Relaxed structures from a DFT study of ZnO (P63mc); wurtzite structure, in shear on (10-10) along [0001]

They can include metastable forms, forms that only their symmetry keeps from distorting, and reference structures, such as a clean host or a free molecule. Many lattices were held, and may come from another functional.

The crystal (ZnO), relaxed in r2SCAN with its shear strain held at 1.4% and its other strains free:
{"group": "Cm", "cell": {"a": 5.612, "b": 3.24, "c": 5.217, "beta": 90.8}, "sites": [["O", "2a", 0.1674, 0.5, 0.6216], ["O", "2a", 0.334, 0, 0.1216], ["Zn", "2a", 0.1659, 0.5, 0.0014], ["Zn", "2a", 0.3326, 0, 0.5014]]}

The crystal (ZnO), relaxed in r2SCAN with its shear strain held at 3.5% and its other strains free:
{"group": "Cm", "cell": {"a": 5.611, "b": 3.241, "c": 5.217, "beta": 92.01}, "sites": [["O", "2a", 0.1651, 0.5, 0.8784], ["O", "2a", 0.3312, 0, 0.3784], ["Zn", "2a", 0.1684, 0.5, 0.4986], ["Zn", "2a", 0.3354, 0, 0.9986]]}

The crystal (ZnO), relaxed in r2SCAN with its shear strain held at 7% and its other strains free:
{"group": "Cm", "cell": {"a": 5.608, "b": 3.242, "c": 5.217, "beta": 94.02}, "sites": [["O", "2a", 0.1715, 0.5, 0.6219], ["O", "2a", 0.3361, 0, 0.1218], ["Zn", "2a", 0.1623, 0.5, 0.0011], ["Zn", "2a", 0.3301, 0, 0.5012]]}

The crystal (ZnO), relaxed in r2SCAN with its shear strain held at 10.5% and its other strains free:
{"group": "Cm", "cell": {"a": 5.603, "b": 3.245, "c": 5.219, "beta": 96.04}, "sites": [["O", "2a", 0.1746, 0.5, 0.6224], ["O", "2a", 0.337, 0, 0.122], ["Zn", "2a", 0.16, 0.5, 0.0007], ["Zn", "2a", 0.3284, 0, 0.5009]]}

The crystal (ZnO), relaxed in r2SCAN with its shear strain held at 14% and its other strains free:
{"group": "Cm", "cell": {"a": 5.596, "b": 3.249, "c": 5.222, "beta": 98.07}, "sites": [["O", "2a", 0.1783, 0.5, 0.6232], ["O", "2a", 0.3372, 0, 0.1223], ["Zn", "2a", 0.1571, 0.5, 0.0001], ["Zn", "2a", 0.3273, 0, 0.5004]]}

The crystal (ZnO), relaxed in r2SCAN with its shear strain held at 17.5% and its other strains free:
{"group": "Cm", "cell": {"a": 5.588, "b": 3.253, "c": 5.226, "beta": 100.12}, "sites": [["O", "2a", 0.163, 0.5, 0.8776], ["O", "2a", 0.3173, 0, 0.3756], ["Zn", "2a", 0.1737, 0.5, 0.5001], ["Zn", "2a", 0.346, 0, 0.0007]]}

The crystal (ZnO), relaxed in r2SCAN with its shear strain held at 21% and its other strains free:
{"group": "Cm", "cell": {"a": 5.577, "b": 3.259, "c": 5.232, "beta": 102.2}, "sites": [["O", "2a", 0.1878, 0.5, 0.6259], ["O", "2a", 0.3361, 0, 0.1226], ["Zn", "2a", 0.1507, 0.5, 0.9982], ["Zn", "2a", 0.3253, 0, 0.4992]]}

The crystal (ZnO), relaxed in r2SCAN with its shear strain held at 24.5% and its other strains free:
{"group": "Cm", "cell": {"a": 5.567, "b": 3.262, "c": 5.242, "beta": 104.3}, "sites": [["O", "2a", 0.1938, 0.5, 0.6281], ["O", "2a", 0.3346, 0, 0.1228], ["Zn", "2a", 0.1466, 0.5, 0.9968], ["Zn", "2a", 0.3249, 0, 0.4983]]}

The crystal (ZnO), relaxed in r2SCAN with its shear strain held at 28% and its other strains free:
{"group": "Cm", "cell": {"a": 5.554, "b": 3.264, "c": 5.26, "beta": 106.43}, "sites": [["O", "2a", 0.2014, 0.5, 0.6313], ["O", "2a", 0.3322, 0, 0.123], ["Zn", "2a", 0.1415, 0.5, 0.9948], ["Zn", "2a", 0.325, 0, 0.4969]]}

The crystal (ZnO), relaxed in r2SCAN with its shear strain held at 31.5% and its other strains free:
{"group": "Cm", "cell": {"a": 5.539, "b": 3.259, "c": 5.294, "beta": 108.61}, "sites": [["O", "2a", 0.211, 0.5, 0.6357], ["O", "2a", 0.3287, 0, 0.1237], ["Zn", "2a", 0.1347, 0.5, 0.9918], ["Zn", "2a", 0.3256, 0, 0.4948]]}

The crystal (ZnO), relaxed in r2SCAN with its shear strain held at 35% and its other strains free:
{"group": "Cm", "cell": {"a": 5.512, "b": 3.233, "c": 5.373, "beta": 110.88}, "sites": [["O", "2a", 0.1778, 0.5, 0.8751], ["O", "2a", 0.2733, 0, 0.3566], ["Zn", "2a", 0.1698, 0.5, 0.509], ["Zn", "2a", 0.3791, 0, 0.0133]]}

The crystal (ZnO), relaxed in r2SCAN with its shear strain held at 32.55% and its other strains free:
{"group": "Cm", "cell": {"a": 5.529, "b": 3.253, "c": 5.315, "beta": 109.29}, "sites": [["O", "2a", 0.2151, 0.5, 0.6379], ["O", "2a", 0.3271, 0, 0.1241], ["Zn", "2a", 0.1313, 0.5, 0.9903], ["Zn", "2a", 0.3265, 0, 0.4937]]}

The crystal (ZnO), relaxed in PBEsol with its shear strain held at 1.4% and its other strains free:
{"group": "Cm", "cell": {"a": 5.596, "b": 3.231, "c": 5.217, "beta": 90.8}, "sites": [["O", "2a", 0.1659, 0.5, 0.878], ["O", "2a", 0.3325, 0, 0.378], ["Zn", "2a", 0.1674, 0.5, 0.499], ["Zn", "2a", 0.3341, 0, 0.999]]}

The crystal (ZnO), relaxed in PBEsol with its shear strain held at 3.5% and its other strains free:
{"group": "Cm", "cell": {"a": 5.596, "b": 3.232, "c": 5.217, "beta": 92.01}, "sites": [["O", "2a", 0.1688, 0.5, 0.6221], ["O", "2a", 0.335, 0, 0.1221], ["Zn", "2a", 0.1646, 0.5, 0.0009], ["Zn", "2a", 0.3315, 0, 0.5009]]}

The crystal (ZnO), relaxed in PBEsol with its shear strain held at 7% and its other strains free:
{"group": "Cm", "cell": {"a": 5.593, "b": 3.234, "c": 5.215, "beta": 94.02}, "sites": [["O", "2a", 0.1715, 0.5, 0.6223], ["O", "2a", 0.3362, 0, 0.1222], ["Zn", "2a", 0.1623, 0.5, 0.0007], ["Zn", "2a", 0.33, 0, 0.5008]]}

The crystal (ZnO), relaxed in PBEsol with its shear strain held at 10.5% and its other strains free:
{"group": "Cm", "cell": {"a": 5.591, "b": 3.237, "c": 5.215, "beta": 96.03}, "sites": [["O", "2a", 0.1748, 0.5, 0.6227], ["O", "2a", 0.3369, 0, 0.1222], ["Zn", "2a", 0.1597, 0.5, 0.0004], ["Zn", "2a", 0.3287, 0, 0.5007]]}

The crystal (ZnO), relaxed in PBEsol with its shear strain held at 14% and its other strains free:
{"group": "Cm", "cell": {"a": 5.586, "b": 3.242, "c": 5.214, "beta": 98.06}, "sites": [["O", "2a", 0.1785, 0.5, 0.6233], ["O", "2a", 0.3371, 0, 0.1222], ["Zn", "2a", 0.1568, 0.5, 0], ["Zn", "2a", 0.3276, 0, 0.5005]]}

The crystal (ZnO), relaxed in PBEsol with its shear strain held at 17.5% and its other strains free:
{"group": "Cm", "cell": {"a": 5.58, "b": 3.247, "c": 5.214, "beta": 100.11}, "sites": [["O", "2a", 0.1831, 0.5, 0.6243], ["O", "2a", 0.3366, 0, 0.1222], ["Zn", "2a", 0.1535, 0.5, 0.9993], ["Zn", "2a", 0.3268, 0, 0.5002]]}

The crystal (ZnO), relaxed in PBEsol with its shear strain held at 21% and its other strains free:
{"group": "Cm", "cell": {"a": 5.571, "b": 3.253, "c": 5.215, "beta": 102.18}, "sites": [["O", "2a", 0.1645, 0.5, 0.8778], ["O", "2a", 0.3115, 0, 0.3742], ["Zn", "2a", 0.1737, 0.5, 0.5003], ["Zn", "2a", 0.3503, 0, 0.0017]]}

The crystal (ZnO), relaxed in PBEsol with its shear strain held at 24.5% and its other strains free:
{"group": "Cm", "cell": {"a": 5.562, "b": 3.258, "c": 5.222, "beta": 104.27}, "sites": [["O", "2a", 0.1948, 0.5, 0.6279], ["O", "2a", 0.3337, 0, 0.1221], ["Zn", "2a", 0.1454, 0.5, 0.997], ["Zn", "2a", 0.3261, 0, 0.499]]}

The crystal (ZnO), relaxed in PBEsol with its shear strain held at 28% and its other strains free:
{"group": "Cm", "cell": {"a": 5.551, "b": 3.263, "c": 5.233, "beta": 106.4}, "sites": [["O", "2a", 0.2021, 0.5, 0.6307], ["O", "2a", 0.3312, 0, 0.122], ["Zn", "2a", 0.1407, 0.5, 0.9952], ["Zn", "2a", 0.3259, 0, 0.498]]}

The crystal (ZnO), relaxed in PBEsol with its shear strain held at 31.5% and its other strains free:
{"group": "Cm", "cell": {"a": 5.543, "b": 3.259, "c": 5.262, "beta": 108.55}, "sites": [["O", "2a", 0.211, 0.5, 0.6347], ["O", "2a", 0.328, 0, 0.1224], ["Zn", "2a", 0.1346, 0.5, 0.993], ["Zn", "2a", 0.3264, 0, 0.496]]}

The crystal (ZnO), relaxed in PBEsol with its shear strain held at 35% and its other strains free:
{"group": "Cm", "cell": {"a": 5.523, "b": 3.237, "c": 5.333, "beta": 110.77}, "sites": [["O", "2a", 0.1784, 0.5, 0.8768], ["O", "2a", 0.2744, 0, 0.3584], ["Zn", "2a", 0.169, 0.5, 0.5073], ["Zn", "2a", 0.3782, 0, 0.0115]]}

The crystal (ZnO), relaxed in PBEsol with its shear strain held at 33.18% and its other strains free:
{"group": "Cm", "cell": {"a": 5.534, "b": 3.252, "c": 5.289, "beta": 109.61}, "sites": [["O", "2a", 0.1746, 0.5, 0.8773], ["O", "2a", 0.2829, 0, 0.3623], ["Zn", "2a", 0.172, 0.5, 0.5054], ["Zn", "2a", 0.3706, 0, 0.009]]}

The crystal (ZnO), relaxed in RPBE with its shear strain held at 1.4% and its other strains free:
{"group": "Cm", "cell": {"a": 5.75, "b": 3.32, "c": 5.356, "beta": 90.8}, "sites": [["O", "2a", 0.1674, 0.5, 0.6219], ["O", "2a", 0.334, 0, 0.1219], ["Zn", "2a", 0.166, 0.5, 0.0011], ["Zn", "2a", 0.3327, 0, 0.5011]]}

The crystal (ZnO), relaxed in RPBE with its shear strain held at 3.5% and its other strains free:
{"group": "Cm", "cell": {"a": 5.75, "b": 3.32, "c": 5.356, "beta": 92.01}, "sites": [["O", "2a", 0.1685, 0.5, 0.6219], ["O", "2a", 0.3348, 0, 0.1219], ["Zn", "2a", 0.165, 0.5, 0.0011], ["Zn", "2a", 0.3317, 0, 0.5011]]}

The crystal (ZnO), relaxed in RPBE with its shear strain held at 7% and its other strains free:
{"group": "Cm", "cell": {"a": 5.75, "b": 3.322, "c": 5.356, "beta": 94.01}, "sites": [["O", "2a", 0.1641, 0.5, 0.8781], ["O", "2a", 0.3292, 0, 0.378], ["Zn", "2a", 0.1698, 0.5, 0.499], ["Zn", "2a", 0.3369, 0, 0.999]]}

The crystal (ZnO), relaxed in RPBE with its shear strain held at 10.5% and its other strains free:
{"group": "Cm", "cell": {"a": 5.748, "b": 3.325, "c": 5.355, "beta": 96.03}, "sites": [["O", "2a", 0.1735, 0.5, 0.6222], ["O", "2a", 0.3366, 0, 0.122], ["Zn", "2a", 0.161, 0.5, 0.0009], ["Zn", "2a", 0.3289, 0, 0.5009]]}

The crystal (ZnO), relaxed in RPBE with its shear strain held at 14% and its other strains free:
{"group": "Cm", "cell": {"a": 5.747, "b": 3.329, "c": 5.355, "beta": 98.05}, "sites": [["O", "2a", 0.1631, 0.5, 0.878], ["O", "2a", 0.3234, 0, 0.3774], ["Zn", "2a", 0.1724, 0.5, 0.4992], ["Zn", "2a", 0.3411, 0, 0.9994]]}

The crystal (ZnO), relaxed in RPBE with its shear strain held at 17.5% and its other strains free:
{"group": "Cm", "cell": {"a": 5.744, "b": 3.333, "c": 5.356, "beta": 100.09}, "sites": [["O", "2a", 0.1634, 0.5, 0.8779], ["O", "2a", 0.3197, 0, 0.3767], ["Zn", "2a", 0.1734, 0.5, 0.4995], ["Zn", "2a", 0.3435, 0, 0.9999]]}

The crystal (ZnO), relaxed in RPBE with its shear strain held at 21% and its other strains free:
{"group": "Cm", "cell": {"a": 5.743, "b": 3.338, "c": 5.36, "beta": 102.14}, "sites": [["O", "2a", 0.1848, 0.5, 0.6244], ["O", "2a", 0.3357, 0, 0.1221], ["Zn", "2a", 0.1537, 0.5, 0.9994], ["Zn", "2a", 0.3259, 0, 0.5001]]}

The crystal (ZnO), relaxed in RPBE with its shear strain held at 24.5% and its other strains free:
{"group": "Cm", "cell": {"a": 5.741, "b": 3.343, "c": 5.366, "beta": 104.2}, "sites": [["O", "2a", 0.1901, 0.5, 0.6258], ["O", "2a", 0.3339, 0, 0.1221], ["Zn", "2a", 0.1505, 0.5, 0.9985], ["Zn", "2a", 0.3255, 0, 0.4996]]}

The crystal (ZnO), relaxed in RPBE with its shear strain held at 28% and its other strains free:
{"group": "Cm", "cell": {"a": 5.739, "b": 3.347, "c": 5.378, "beta": 106.29}, "sites": [["O", "2a", 0.1964, 0.5, 0.6278], ["O", "2a", 0.3313, 0, 0.1222], ["Zn", "2a", 0.1467, 0.5, 0.9973], ["Zn", "2a", 0.3255, 0, 0.4988]]}

The crystal (ZnO), relaxed in RPBE with its shear strain held at 31.5% and its other strains free:
{"group": "Cm", "cell": {"a": 5.741, "b": 3.347, "c": 5.401, "beta": 108.39}, "sites": [["O", "2a", 0.1726, 0.5, 0.8776], ["O", "2a", 0.2957, 0, 0.3696], ["Zn", "2a", 0.1737, 0.5, 0.5025], ["Zn", "2a", 0.3581, 0, 0.0043]]}

The crystal (ZnO), relaxed in RPBE with its shear strain held at 35% and its other strains free:
{"group": "Cm", "cell": {"a": 5.734, "b": 3.334, "c": 5.454, "beta": 110.55}, "sites": [["O", "2a", 0.2174, 0.5, 0.6347], ["O", "2a", 0.3202, 0, 0.1221], ["Zn", "2a", 0.131, 0.5, 0.9935], ["Zn", "2a", 0.3314, 0, 0.4957]]}
